Relaxed structures from a DFT study of these cases:
- an O vacancy with added NH near the interface of amorphous HfO2 on amorphous In2O3
- an O vacancy near the interface of amorphous HfO2 on amorphous In2O3

They can include metastable forms and reference structures, such as a clean host or a free molecule. Learned potentials proposed many of the starting structures, and made any amorphous part.

A periodic cell (HHf40In52NO157, charge +2), relaxed in HSE06:
251
Lattice="11 0 0 0 11 0 0 0 26.2338" pbc="T T T"
O 7.837 3.719 0.045
O 10.911 9.478 0.042
O 9.593 7.098 0.213
Hf 7.789 8.07 0.212
Hf 5.847 5.329 0.349
O 5.868 9.391 0.33
In 1.911 5.592 0.377
O 4.085 6.256 0.441
O 0.071 4.51 0.454
In 9.848 0.233 0.618
O 1.085 0.809 0.638
O 7.76 0.912 0.764
O 2.776 3.619 1.006
In 4.167 8.202 1.069
O 2.747 9.68 1.137
In 5.771 0.292 1.434
In 0.835 2.874 1.49
O 6.861 6.866 1.556
O 8.749 9.355 1.626
O 3.831 1.225 1.657
O 1.645 7.121 1.885
In 10.882 8.287 1.89
O 9.984 1.926 1.954
In 8.016 2.815 2.098
O 5.661 4.519 2.17
In 2.171 0.112 2.537
O 6.19 1.961 2.68
In 4.267 3.014 2.727
O 1.108 4.699 2.994
O 4.455 7.452 3.081
O 0.402 10.034 3.235
O 8.34 4.606 3.265
In 7.633 9.276 3.301
O 5.747 10.202 3.321
O 1.459 1.921 3.382
In 6.565 5.952 3.423
In 2.609 6.296 3.492
O 10.057 7.38 3.628
In 10.283 5.318 3.684
In 10.408 1.371 3.984
O 8.384 1.918 4.125
O 3.549 4.492 4.188
O 7.171 7.662 4.404
In 6.499 0.978 4.584
In 4.382 8.938 4.575
O 4.44 2.069 4.685
O 2.861 10.502 4.693
O 10.513 3.374 4.831
In 1.637 3.599 4.782
O 2.447 7.824 4.897
O 8.083 10.394 4.961
In 1.038 9.399 5.216
In 8.409 3.673 5.395
O 6.447 5.173 5.414
In 8.931 7.567 5.5
O 1.262 5.517 5.72
O 10.924 0.493 5.799
In 4.922 3.811 5.794
O 9.323 5.573 5.77
In 3.46 0.928 6.176
O 6.825 2.578 6.16
O 5.484 10.966 6.218
O 4.794 8.089 6.448
O 10.321 8.843 6.369
O 1.932 2.526 6.608
In 9.179 10.586 6.661
In 2.666 6.816 6.795
In 6.033 6.427 7.113
In 10.796 5.155 7.182
O 4.185 5.344 7.163
O 7.678 7.883 7.179
O 1.822 8.635 7.422
In 0.196 1.798 7.535
O 4.395 2.538 7.465
O 9.668 3.27 7.486
In 6.166 1.447 7.735
In 6.015 9.376 7.662
H 3.104 9.92 8.002
O 7.602 10.878 8.081
N 3.372 10.9 8.185
O 1.707 5.337 8.302
O 10.383 0.058 8.412
In 2.973 3.683 8.445
O 10.338 6.756 8.538
O 7.307 5.218 8.634
In 0.149 8.916 8.571
O 4.712 10.863 8.754
O 5.941 7.733 9.017
In 8.244 7.196 9.122
O 1.381 2.239 9.369
In 8.613 3.514 9.361
O 6.584 2.407 9.545
O 9.42 8.924 9.752
In 2.214 0.413 9.93
O 10.402 4.33 9.935
In 0.75 5.869 10.008
In 8.631 10.856 10.033
In 5.962 4.527 10.134
O 3.98 4.178 10.168
O 1.222 9.715 10.374
O 9.255 1.832 10.619
In 5.528 0.889 10.732
O 6.55 10.089 10.704
In 5.554 8.05 11.056
In 0.242 2.89 11.166
O 7.854 7.332 11.182
O 3.414 7.415 11.155
O 3.582 1.063 11.302
O 7.73 4.269 11.3
O 0.353 7.146 11.518
O 1.597 4.747 11.636
O 5.652 5.965 11.641
In 9.589 8.287 11.884
In 3.614 5.439 11.971
In 1.885 8.547 11.972
O 8.869 10.291 12.125
O 6.593 1.257 12.431
In 8.179 2.609 12.45
O 1.071 1.721 12.723
In 7.559 5.908 12.717
O 10.139 3.685 12.859
In 3.091 2.215 13.005
O 4.402 3.737 13.095
In 0.116 5.506 13.094
O 5.726 8.696 13.082
In 6.968 10.33 13.148
O 0.109 9.033 13.321
O 9.4 6.773 13.43
O 3.07 9.115 13.536
In 10.082 10.777 13.753
O 9.206 1.614 14.008
O 3.896 6.128 14.12
O 7.145 3.475 14.186
O 1.438 4.073 14.306
O 6.62 6.022 14.547
O 3.647 1.021 14.585
Hf 0.097 2.647 14.581
Hf 4.473 8.118 14.704
O 8.756 9.332 14.698
Hf 5.357 4.322 14.818
O 0.747 6.516 14.799
In 2.209 10.485 14.799
O 6.859 0.347 15.113
O 0.465 0.572 15.113
Hf 10.421 8.013 15.227
Hf 2.4 5.537 15.535
Hf 7.904 2.224 15.637
O 9.643 3.62 15.658
O 6.168 8.447 15.744
O 1.164 8.92 15.721
O 3.554 3.879 15.902
O 3.826 9.783 16.055
Hf 4.897 0.635 16.207
O 5.867 2.609 16.265
O 9.164 6.522 16.261
O 3.322 7.234 16.307
Hf 7.101 6.852 16.438
Hf 8.029 10.068 16.512
O 9.122 0.815 16.56
O 0.884 2.452 16.58
O 5.673 5.36 16.694
O 9.989 9.322 16.926
Hf 9.352 4.737 17.291
Hf 0.065 0.816 17.433
O 1.733 5.076 17.377
Hf 2.257 8.583 17.365
O 8.002 3.232 17.486
O 6.234 10.749 17.482
O 3.622 1.181 17.621
Hf 2.543 3.146 17.651
O 7.74 8.384 17.731
O 1.457 10.443 17.914
Hf 6.21 3.998 18.009
O 0.657 7.502 18.073
O 7.612 5.625 18.233
O 4.371 3.453 18.55
O 10.591 4.473 18.769
O 8.479 10.371 18.829
O 1.472 1.715 18.949
Hf 9.958 8.635 18.865
O 10.052 1.591 19.047
Hf 6.562 9.696 19.14
O 3.166 9.095 19.163
Hf 1.194 5.85 19.336
Hf 2.904 0.187 19.387
O 5.817 7.871 19.355
O 3.115 6.319 19.543
O 2.113 3.922 19.635
O 9.006 7.237 19.892
O 4.956 10.738 19.925
Hf 0.217 2.962 20.141
O 6.113 4.469 20.075
Hf 7.125 6.411 20.203
O 10.501 9.952 20.27
Hf 8.936 0.606 20.453
Hf 4.083 3.675 20.526
Hf 4.012 7.712 20.464
O 7.204 1.81 20.625
O 0.441 7.476 20.565
O 3.666 1.712 20.79
O 7.189 10.26 21.077
O 0.265 4.933 21.164
O 1.92 10.783 21.223
O 8.417 5.147 21.264
O 9.584 2.489 21.363
O 5.462 6.681 21.448
Hf 5.62 0.792 21.54
Hf 0.849 9.116 21.722
Hf 7.438 3.512 21.849
Hf 9.887 6.548 21.824
O 1.09 2.493 22
O 3.19 4.707 21.98
O 7.803 7.586 22.021
O 2.776 8.131 21.993
O 5.367 2.864 22.149
O 9.326 0.138 22.404
O 10.028 8.53 22.627
Hf 2.472 1.085 22.838
O 4.27 10.948 22.761
Hf 8.066 9.561 22.905
Hf 1.313 4.462 22.981
O 0.743 6.514 23.1
O 6.435 4.822 23.163
Hf 10.229 1.818 23.309
Hf 6.398 6.848 23.334
O 8.196 2.804 23.543
O 6.797 0.346 23.575
Hf 4.436 4.394 23.624
O 6.164 8.876 23.624
O 3.025 2.812 23.834
O 4.489 6.461 23.846
O 1.187 9.088 23.815
O 0.824 0.649 23.871
O 9.36 6.251 23.891
Hf 2.614 7.337 23.938
O 10.771 3.685 24.013
O 2.498 5.218 24.489
Hf 5.053 10.323 24.544
Hf 10.51 7.874 24.658
O 8.631 8.999 24.794
O 3.169 0.433 24.887
O 3.548 8.887 25
O 9.362 1.175 25.056
Hf 7.43 1.797 25.125
O 6.888 6.589 25.318
In 9.488 4.792 25.396
O 5.09 3.796 25.464
O 1.305 7.333 25.541
Hf 1.777 10.14 25.574
O 5.516 1.073 25.654
In 3.614 2.219 25.899

A periodic cell (HHf40In52NO157, charge +1, net moment 1 μB), relaxed in HSE06:
251
Lattice="11 0 0 0 11 0 0 0 26.2338" pbc="T T T"
O 10.88 9.502 0.044
Hf 7.742 8.104 0.236
O 9.528 7.147 0.269
O 5.782 9.444 0.315
O 10.998 4.551 0.447
Hf 5.623 5.482 0.365
In 1.81 5.675 0.545
O 3.912 6.422 0.516
In 9.823 0.242 0.614
O 1.05 0.856 0.58
O 7.736 0.871 0.741
O 2.724 3.673 1
O 2.71 9.716 1.094
In 4.175 8.303 1.306
In 5.738 0.34 1.409
In 0.78 2.895 1.43
O 3.798 1.284 1.611
O 6.625 7.057 1.625
O 8.683 9.35 1.675
O 9.927 1.953 1.91
In 10.772 8.369 1.935
In 7.964 2.822 2.049
O 1.528 7.234 2.047
O 5.591 4.603 2.147
In 2.125 0.162 2.461
O 6.132 2.015 2.646
In 4.213 3.073 2.711
O 1.053 4.77 2.937
O 8.296 4.635 3.131
O 0.26 10.176 3.198
O 1.39 1.961 3.31
O 4.233 7.583 3.296
In 7.538 9.207 3.344
O 5.71 10.218 3.275
In 6.594 5.916 3.442
In 10.195 5.326 3.614
In 2.396 6.454 3.749
O 10.006 7.415 3.682
In 10.327 1.397 3.929
O 8.297 1.946 4.099
O 3.51 4.528 4.2
O 7.178 7.588 4.479
O 2.792 10.559 4.457
In 6.4 0.951 4.565
O 4.382 2.035 4.65
In 1.593 3.611 4.687
O 10.455 3.411 4.764
In 4.313 9.056 4.79
O 7.975 10.39 4.976
In 0.952 9.679 5.204
O 2.305 8.013 5.291
In 8.343 3.611 5.441
O 6.463 5.036 5.412
O 1.306 5.58 5.607
In 8.995 7.563 5.581
O 9.286 5.534 5.697
O 10.744 0.52 5.756
In 4.856 3.738 5.799
In 3.265 0.886 6.095
O 5.19 10.737 6.145
O 6.734 2.427 6.184
O 1.834 2.523 6.465
O 10.425 8.876 6.498
O 4.714 7.938 6.571
In 9.057 10.542 6.689
In 2.73 6.648 6.901
In 10.779 5.037 7.061
In 6.099 6.367 7.113
O 4.262 5.213 7.229
O 7.681 7.872 7.184
O 4.245 2.364 7.435
O 9.624 3.2 7.423
N 1.962 10.601 7.444
In 0.218 1.745 7.527
In 6.04 1.366 7.798
In 5.8 9.353 7.817
O 7.465 10.786 8.079
O 1.625 5.054 8.168
O 10.189 0.15 8.407
O 10.248 6.549 8.422
In 2.974 3.569 8.531
O 7.33 5.194 8.61
O 1.947 7.687 8.613
In 0.37 9.252 8.582
O 4.742 10.947 8.921
In 8.336 7.182 9.08
O 5.952 7.682 9.057
O 1.509 2.104 9.309
In 8.658 3.477 9.346
H 2.625 7.841 9.302
In 2.681 0.29 9.507
O 6.623 2.42 9.523
O 9.591 8.902 9.703
In 0.733 5.897 9.845
O 10.479 4.225 9.917
In 8.654 10.811 10.02
In 6.019 4.525 10.13
O 4.035 4.203 10.161
O 1.443 9.876 10.359
O 9.282 1.797 10.63
In 5.618 0.83 10.743
O 6.666 10.014 10.803
In 0.338 2.798 11.114
O 7.931 7.31 11.145
O 3.479 7.464 11.086
In 5.644 8.027 11.094
O 3.646 1.081 11.21
O 7.785 4.27 11.295
O 0.434 7.151 11.445
O 1.646 4.771 11.537
O 5.694 5.948 11.668
In 9.673 8.27 11.832
In 3.637 5.448 11.939
In 1.938 8.602 11.922
O 8.968 10.268 12.1
O 6.672 1.229 12.438
In 8.25 2.6 12.43
In 7.624 5.896 12.708
O 1.117 1.733 12.76
O 10.206 3.671 12.83
In 3.172 2.142 12.919
In 0.197 5.501 13.008
O 4.406 3.732 13.095
O 5.778 8.673 13.118
In 7.061 10.291 13.142
O 0.173 9.03 13.302
O 9.467 6.77 13.397
O 3.105 9.095 13.532
In 10.15 10.78 13.726
O 9.251 1.605 14.007
O 3.928 6.133 14.112
O 7.17 3.455 14.171
O 1.464 4.107 14.289
Hf 0.148 2.661 14.547
O 6.676 6.002 14.543
O 3.688 0.998 14.558
Hf 4.502 8.116 14.708
O 8.781 9.344 14.664
Hf 5.384 4.311 14.794
O 0.783 6.521 14.757
In 2.238 10.469 14.789
O 6.889 0.338 15.114
O 0.503 0.568 15.121
Hf 10.448 7.994 15.183
Hf 2.422 5.54 15.521
Hf 7.935 2.209 15.62
O 9.669 3.606 15.652
O 1.179 8.911 15.724
O 6.204 8.434 15.759
O 3.577 3.883 15.904
O 3.849 9.777 16.056
Hf 4.92 0.634 16.193
O 9.19 6.507 16.249
O 5.888 2.603 16.255
O 3.342 7.234 16.312
Hf 7.128 6.831 16.435
Hf 8.047 10.052 16.499
O 9.146 0.794 16.559
O 0.917 2.465 16.568
O 5.695 5.349 16.683
O 9.988 9.277 16.902
Hf 9.375 4.72 17.277
Hf 0.097 0.826 17.409
O 1.752 5.085 17.372
Hf 2.266 8.573 17.37
O 8.02 3.221 17.476
O 6.245 10.73 17.471
O 3.639 1.175 17.609
Hf 2.566 3.155 17.639
O 7.758 8.364 17.75
O 1.471 10.44 17.909
Hf 6.228 3.99 18
O 0.667 7.503 18.1
O 7.628 5.613 18.235
O 4.392 3.443 18.555
O 10.607 4.464 18.766
Hf 9.937 8.62 18.847
O 8.482 10.364 18.813
O 1.492 1.715 18.938
O 10.073 1.577 19.035
Hf 6.562 9.684 19.129
O 3.175 9.084 19.175
Hf 1.202 5.847 19.347
Hf 2.914 0.181 19.38
O 5.817 7.862 19.386
O 2.128 3.92 19.632
O 3.123 6.318 19.564
O 9.014 7.217 19.905
O 4.965 10.741 19.917
Hf 0.233 2.953 20.133
O 6.119 4.47 20.077
Hf 7.123 6.406 20.216
O 10.491 9.926 20.264
Hf 8.947 0.592 20.433
Hf 4.087 3.671 20.528
Hf 4.007 7.707 20.502
O 7.211 1.8 20.617
O 0.45 7.455 20.601
O 3.657 1.708 20.794
O 7.193 10.243 21.06
O 0.273 4.921 21.168
O 1.92 10.762 21.215
O 9.598 2.468 21.345
O 8.416 5.137 21.281
Hf 5.634 0.777 21.545
O 5.455 6.669 21.489
Hf 0.833 9.106 21.735
Hf 7.43 3.501 21.844
Hf 9.887 6.535 21.837
O 1.095 2.482 21.993
O 3.192 4.714 21.981
O 7.789 7.577 22.022
O 2.755 8.098 22.029
O 5.369 2.853 22.146
O 9.325 0.117 22.384
O 10.001 8.514 22.642
O 4.26 10.939 22.743
Hf 2.486 1.085 22.815
Hf 8.045 9.554 22.897
Hf 1.318 4.455 23.002
O 0.691 6.48 23.147
O 6.433 4.804 23.183
Hf 10.236 1.787 23.283
Hf 6.419 6.83 23.368
O 6.783 0.328 23.528
O 8.211 2.783 23.517
Hf 4.422 4.408 23.63
O 6.147 8.859 23.635
O 0.831 0.606 23.831
O 3.01 2.826 23.825
O 1.129 9.043 23.833
O 9.291 6.247 23.916
O 4.509 6.458 23.927
O 10.771 3.648 24.009
Hf 2.589 7.32 23.994
O 2.487 5.225 24.501
Hf 5.019 10.313 24.548
Hf 10.464 7.861 24.694
O 8.582 8.997 24.805
O 3.155 0.461 24.874
O 3.491 8.931 24.931
O 9.362 1.123 25.017
Hf 7.441 1.771 25.105
In 9.44 4.721 25.339
O 6.861 6.58 25.384
O 5.008 3.891 25.514
Hf 1.751 10.155 25.526
O 5.502 1.116 25.606
O 1.254 7.322 25.591
In 3.58 2.256 25.889
O 7.874 3.597 26.213

A periodic cell (HHf40In52NO157), relaxed in HSE06:
251
Lattice="11 0 0 0 11 0 0 0 26.2338" pbc="T T T"
O 10.875 9.488 0.054
Hf 7.734 8.1 0.243
O 9.512 7.139 0.277
O 5.776 9.453 0.304
O 10.989 4.538 0.423
Hf 5.572 5.502 0.361
O 3.87 6.448 0.525
In 9.82 0.235 0.619
O 1.044 0.842 0.584
In 1.779 5.68 0.601
O 7.727 0.859 0.74
O 2.711 3.672 1.003
O 2.721 9.699 1.107
In 5.726 0.345 1.408
In 0.764 2.895 1.441
In 4.213 8.308 1.36
O 3.783 1.282 1.608
O 6.558 7.092 1.624
O 8.671 9.349 1.676
O 9.911 1.948 1.909
In 7.949 2.83 2.048
In 10.755 8.375 1.963
O 5.557 4.622 2.139
O 1.501 7.23 2.094
In 2.115 0.154 2.469
O 6.111 2.027 2.633
In 4.192 3.079 2.711
O 1.008 4.744 2.907
O 8.258 4.654 3.11
O 0.247 10.175 3.2
O 1.369 1.953 3.31
O 4.231 7.571 3.336
O 5.695 10.214 3.258
In 6.551 5.936 3.447
In 7.537 9.226 3.358
In 10.165 5.328 3.614
O 9.951 7.41 3.675
In 2.375 6.462 3.8
In 10.301 1.398 3.936
O 8.269 1.964 4.085
O 3.47 4.536 4.188
O 7.152 7.605 4.477
O 2.788 10.562 4.452
In 6.372 0.966 4.568
O 4.363 2.059 4.645
In 1.561 3.612 4.684
O 10.424 3.41 4.763
In 4.306 9.062 4.82
O 7.962 10.429 4.969
In 0.94 9.695 5.226
O 2.295 8.031 5.309
In 8.305 3.613 5.441
O 6.408 5.063 5.415
O 1.246 5.592 5.573
In 8.959 7.547 5.603
O 9.24 5.518 5.673
O 10.725 0.52 5.752
In 4.806 3.769 5.807
In 3.256 0.896 6.101
O 5.203 10.776 6.137
O 6.71 2.449 6.179
O 1.816 2.495 6.435
O 10.379 8.874 6.456
O 4.696 8.006 6.622
In 9.048 10.533 6.691
In 10.734 5.003 7.042
In 2.603 6.693 6.989
In 6.03 6.382 7.143
O 4.187 5.259 7.219
O 7.628 7.89 7.184
O 4.239 2.392 7.436
O 9.614 3.163 7.43
N 2.077 10.527 7.442
In 0.23 1.714 7.534
H 2.722 9.732 7.45
In 6.037 1.385 7.801
In 5.827 9.361 7.85
O 1.562 4.966 8.131
O 7.474 10.803 8.089
O 10.208 0.114 8.405
O 10.091 6.443 8.398
In 2.965 3.573 8.551
O 7.277 5.174 8.606
O 1.693 7.622 8.581
In 0.387 9.224 8.598
O 4.769 10.959 8.926
In 8.272 7.179 9.097
O 5.973 7.676 9.098
O 1.52 2.083 9.304
In 8.694 3.512 9.355
In 2.685 0.27 9.509
O 6.632 2.405 9.54
O 9.572 8.878 9.703
In 0.738 6.005 9.757
O 10.499 4.273 9.955
In 8.684 10.811 10.016
O 4.042 4.172 10.177
In 6.027 4.485 10.154
O 1.406 9.93 10.41
O 9.305 1.802 10.62
In 5.637 0.812 10.747
O 6.674 9.993 10.83
In 0.377 2.84 11.109
In 5.657 7.986 11.144
O 3.662 1.052 11.218
O 7.925 7.303 11.186
O 7.817 4.256 11.295
O 3.562 7.419 11.267
O 1.66 4.773 11.522
O 0.441 7.151 11.454
O 5.726 5.887 11.71
In 9.684 8.267 11.827
In 1.977 8.585 11.864
In 3.647 5.411 11.957
O 8.988 10.272 12.095
O 6.688 1.222 12.445
In 8.275 2.582 12.418
In 7.658 5.864 12.728
O 1.12 1.743 12.762
O 10.216 3.677 12.849
In 3.18 2.112 12.917
In 0.225 5.508 12.978
O 4.401 3.706 13.118
In 7.078 10.28 13.137
O 5.79 8.669 13.162
O 0.17 9.02 13.323
O 9.488 6.767 13.41
O 3.09 9.073 13.543
In 10.161 10.777 13.723
O 9.256 1.599 14.012
O 7.172 3.452 14.166
O 3.982 6.095 14.176
O 1.477 4.107 14.298
Hf 0.155 2.667 14.542
O 3.684 0.981 14.566
O 6.722 5.986 14.572
Hf 4.497 8.11 14.717
O 8.765 9.347 14.664
Hf 5.383 4.319 14.8
O 0.799 6.516 14.754
In 2.229 10.447 14.785
O 6.883 0.34 15.124
O 0.508 0.567 15.126
Hf 10.453 7.982 15.162
Hf 2.426 5.531 15.534
Hf 7.932 2.211 15.613
O 9.672 3.603 15.658
O 1.172 8.901 15.74
O 6.188 8.418 15.798
O 3.577 3.869 15.926
O 3.841 9.772 16.068
Hf 4.915 0.626 16.194
O 5.888 2.601 16.263
O 9.2 6.506 16.268
O 3.327 7.232 16.331
Hf 7.13 6.821 16.445
Hf 8.044 10.054 16.497
O 9.14 0.795 16.563
O 0.915 2.461 16.578
O 5.688 5.347 16.699
O 9.988 9.291 16.898
Hf 9.38 4.715 17.28
Hf 0.094 0.816 17.404
O 1.748 5.08 17.386
Hf 2.256 8.567 17.382
O 8.02 3.22 17.477
O 6.237 10.717 17.476
O 3.64 1.168 17.62
Hf 2.566 3.147 17.644
O 7.777 8.361 17.767
O 1.471 10.438 17.917
Hf 6.226 3.982 18.002
O 0.656 7.501 18.125
O 7.628 5.604 18.246
O 4.392 3.432 18.567
O 10.606 4.454 18.777
Hf 9.909 8.614 18.829
O 8.472 10.369 18.815
O 1.491 1.705 18.948
O 10.074 1.564 19.039
Hf 6.557 9.676 19.131
O 3.168 9.073 19.192
Hf 2.911 0.173 19.384
Hf 1.198 5.839 19.361
O 5.817 7.851 19.396
O 2.127 3.911 19.642
O 3.122 6.307 19.581
O 9.023 7.198 19.911
O 4.962 10.73 19.924
Hf 0.233 2.94 20.137
O 6.121 4.459 20.087
Hf 7.125 6.395 20.221
O 10.479 9.9 20.265
Hf 8.946 0.581 20.435
Hf 4.085 3.658 20.535
Hf 4.005 7.697 20.518
O 7.208 1.787 20.62
O 0.467 7.429 20.637
O 3.653 1.696 20.803
O 7.19 10.229 21.064
O 0.271 4.907 21.18
O 1.913 10.748 21.221
O 9.596 2.455 21.347
O 8.414 5.126 21.292
O 5.456 6.658 21.502
Hf 5.632 0.763 21.553
Hf 0.828 9.092 21.745
Hf 7.426 3.488 21.845
Hf 9.887 6.523 21.845
O 1.093 2.468 21.998
O 3.192 4.703 21.986
O 7.788 7.569 22.023
O 2.756 8.079 22.05
O 5.367 2.839 22.152
O 9.322 0.103 22.385
O 9.998 8.502 22.653
O 4.255 10.927 22.747
Hf 2.48 1.069 22.82
Hf 8.041 9.542 22.9
Hf 1.315 4.441 23.012
O 6.432 4.788 23.191
O 0.672 6.459 23.177
Hf 10.232 1.771 23.284
Hf 6.431 6.812 23.379
O 6.778 0.312 23.527
O 8.207 2.764 23.516
Hf 4.418 4.398 23.636
O 6.143 8.842 23.639
O 0.824 0.589 23.829
O 3.004 2.813 23.829
O 1.123 9.023 23.847
O 9.264 6.24 23.919
O 10.761 3.633 24.004
O 4.52 6.443 23.955
Hf 2.588 7.302 24.017
O 2.491 5.213 24.498
Hf 5.013 10.299 24.555
Hf 10.459 7.846 24.707
O 8.573 8.986 24.811
O 3.145 0.447 24.881
O 3.487 8.923 24.929
O 9.359 1.102 25.017
Hf 7.437 1.756 25.108
In 9.426 4.705 25.329
O 6.858 6.565 25.4
O 4.991 3.891 25.524
Hf 1.753 10.133 25.544
O 5.493 1.116 25.599
O 1.248 7.309 25.611
In 3.564 2.249 25.894
O 7.877 3.569 26.203

A periodic cell (HHf40In52NO157, charge +3, net moment 1 μB), relaxed in HSE06:
251
Lattice="11 0 0 0 11 0 0 0 26.2338" pbc="T T T"
O 7.893 3.675 0.01
O 10.919 9.527 0.028
Hf 7.757 8.15 0.224
O 9.569 7.166 0.27
O 5.854 9.467 0.319
O 0.076 4.572 0.428
Hf 5.708 5.479 0.364
In 1.887 5.686 0.51
O 3.994 6.431 0.512
In 9.879 0.275 0.628
O 1.111 0.87 0.609
O 7.781 0.918 0.757
O 2.783 3.694 1.024
O 2.783 9.714 1.137
In 4.267 8.308 1.317
In 5.788 0.374 1.418
In 0.825 2.939 1.48
O 3.845 1.298 1.631
O 6.681 7.073 1.614
O 8.741 9.37 1.642
O 9.986 1.981 1.932
In 10.803 8.311 1.863
In 8.025 2.865 2.057
O 1.571 7.188 2.056
O 5.644 4.633 2.162
In 2.193 0.186 2.485
O 6.181 2.062 2.644
In 4.25 3.119 2.7
O 1.056 4.705 2.964
O 0.327 10.138 3.08
O 8.35 4.666 3.222
O 4.324 7.611 3.315
In 7.624 9.263 3.321
O 5.774 10.243 3.269
O 1.431 1.95 3.358
In 6.603 5.984 3.444
In 10.282 5.374 3.711
In 2.493 6.441 3.737
O 10.113 7.476 3.738
In 10.382 1.414 3.962
O 8.363 1.957 4.077
O 3.509 4.59 4.199
In 6.478 1.008 4.523
O 7.212 7.662 4.463
O 4.371 2.144 4.612
O 2.796 10.529 4.593
In 1.637 3.601 4.739
In 4.434 9.1 4.812
O 10.499 3.389 4.886
O 8.158 10.418 4.918
In 0.903 9.461 4.961
O 2.368 7.966 5.277
In 8.349 3.674 5.359
O 6.424 5.175 5.411
O 1.22 5.562 5.611
In 8.963 7.572 5.598
O 10.921 0.437 5.727
O 9.269 5.552 5.735
In 4.875 3.829 5.783
In 3.417 0.942 6.077
O 6.767 2.569 6.103
O 5.394 10.955 6.061
O 10.486 8.811 6.44
O 1.903 2.442 6.527
O 4.845 8.195 6.645
In 9.204 10.53 6.642
In 2.564 6.647 6.961
In 10.731 5.002 7.096
In 5.996 6.444 7.091
O 4.182 5.316 7.184
O 7.697 7.879 7.248
O 4.369 2.473 7.412
In 0.206 1.724 7.499
O 9.641 3.138 7.48
In 6.141 1.39 7.655
H 3.142 9.813 7.933
In 6.088 9.302 8.014
O 7.626 10.888 7.994
N 3.295 10.812 8.094
O 1.567 4.929 8.164
O 10.209 6.597 8.425
O 10.429 10.958 8.385
In 2.957 3.486 8.491
O 7.323 5.054 8.608
O 1.801 7.665 8.574
In 0.11 8.802 8.616
O 4.636 10.847 8.654
In 8.241 7 9.132
O 5.956 7.449 9.076
O 1.38 2.131 9.349
In 8.654 3.449 9.358
O 6.551 2.276 9.517
O 9.365 8.825 9.722
In 0.83 5.936 9.809
In 2.189 0.305 9.905
O 10.391 4.36 9.981
In 8.655 10.794 9.973
In 5.96 4.409 10.087
O 3.98 4.059 10.169
O 6.521 9.918 10.267
O 1.086 9.744 10.48
O 9.275 1.751 10.595
In 5.552 0.72 10.657
In 0.277 2.909 11.126
In 5.589 7.88 11.09
O 7.844 7.218 11.2
O 3.612 0.906 11.254
O 7.718 4.125 11.287
O 3.476 7.346 11.285
O 0.336 7.09 11.442
O 1.616 4.743 11.527
O 5.669 5.801 11.662
In 9.578 8.223 11.824
In 1.874 8.475 11.916
In 3.62 5.329 11.955
O 8.815 10.207 12.083
O 6.617 1.027 12.365
In 8.161 2.454 12.403
O 1.097 1.717 12.682
In 7.61 5.74 12.687
In 3.144 2.067 12.929
O 10.138 3.648 12.853
In 0.155 5.477 12.976
O 5.69 8.693 13.048
O 4.374 3.641 13.105
O 0.064 8.962 13.297
In 7.028 10.213 13.302
O 9.411 6.72 13.407
O 2.98 9.052 13.554
In 10.106 10.735 13.681
O 9.197 1.545 13.989
O 7.119 3.344 14.146
O 3.945 6.049 14.155
O 1.425 4.088 14.267
Hf 0.109 2.641 14.52
O 6.68 5.89 14.518
O 3.656 0.947 14.575
O 0.783 6.518 14.711
Hf 4.401 8.059 14.666
O 8.707 9.35 14.684
Hf 5.339 4.242 14.804
In 2.152 10.446 14.786
O 0.46 0.584 15.069
Hf 10.354 7.874 15.116
O 6.848 0.326 15.155
Hf 2.387 5.494 15.512
Hf 7.916 2.196 15.627
O 9.644 3.53 15.674
O 6.088 8.343 15.714
O 0.951 8.976 15.793
O 3.548 3.837 15.905
O 3.742 9.765 16.079
Hf 4.863 0.616 16.216
O 9.137 6.387 16.166
O 3.212 7.252 16.245
O 5.862 2.569 16.27
Hf 7.08 6.753 16.349
O 0.945 2.481 16.546
Hf 8.006 10.086 16.521
O 9.169 0.74 16.574
O 5.655 5.31 16.677
O 9.77 8.926 16.97
Hf 9.353 4.693 17.294
Hf 2.231 8.627 17.34
O 1.767 5.08 17.384
Hf 0.092 0.927 17.457
O 7.996 3.191 17.489
O 6.22 10.701 17.49
O 3.589 1.135 17.632
O 7.75 8.343 17.617
Hf 2.569 3.162 17.663
Hf 6.222 3.983 18.022
O 1.266 10.404 18.017
O 0.719 7.488 18.12
O 7.62 5.612 18.215
O 4.4 3.407 18.568
O 10.617 4.494 18.768
O 8.523 10.32 18.832
O 10.05 1.642 19.048
O 1.485 1.745 18.958
Hf 10.134 8.63 19.024
O 3.163 9.123 19.125
Hf 6.577 9.72 19.184
O 5.867 7.888 19.318
Hf 2.901 0.198 19.43
Hf 1.242 5.859 19.35
O 2.148 3.943 19.647
O 3.154 6.35 19.578
O 9.008 7.299 19.893
O 4.966 10.708 19.977
O 6.115 4.502 20.081
Hf 0.233 3.002 20.166
Hf 7.139 6.428 20.217
O 10.517 10.023 20.393
Hf 8.957 0.619 20.464
Hf 4.105 3.683 20.544
Hf 4.03 7.771 20.475
O 7.217 1.83 20.619
O 0.427 7.554 20.573
O 3.682 1.717 20.798
O 7.223 10.284 21.085
O 0.296 4.981 21.167
O 1.953 10.794 21.247
O 8.446 5.171 21.259
O 9.606 2.508 21.365
O 5.488 6.762 21.458
Hf 5.656 0.806 21.587
Hf 7.457 3.532 21.85
Hf 0.881 9.156 21.807
Hf 9.895 6.58 21.869
O 1.12 2.533 22.002
O 3.218 4.738 21.988
O 7.831 7.601 22.036
O 2.786 8.137 22.012
O 5.386 2.878 22.161
O 9.307 0.185 22.426
O 10.032 8.561 22.673
O 4.273 10.973 22.77
Hf 2.503 1.128 22.851
Hf 8.077 9.595 22.926
Hf 1.343 4.502 23.009
O 6.448 4.857 23.145
O 0.74 6.548 23.124
Hf 10.255 1.836 23.311
Hf 6.433 6.876 23.366
O 6.794 0.376 23.542
O 8.217 2.835 23.537
Hf 4.45 4.437 23.636
O 6.184 8.902 23.645
O 0.842 0.645 23.83
O 3.03 2.864 23.848
O 9.347 6.285 23.92
O 4.529 6.492 23.899
O 1.189 9.089 23.86
O 10.787 3.709 24
Hf 2.632 7.363 23.998
O 2.516 5.267 24.51
Hf 5.051 10.352 24.564
Hf 10.508 7.912 24.705
O 8.624 9.042 24.819
O 3.177 0.489 24.895
O 3.544 8.955 24.954
O 9.393 1.194 25.05
Hf 7.465 1.825 25.129
In 9.49 4.78 25.373
O 6.904 6.611 25.367
O 5.058 3.906 25.506
O 5.533 1.145 25.628
O 1.301 7.363 25.601
Hf 1.811 10.168 25.588
In 3.613 2.278 25.907
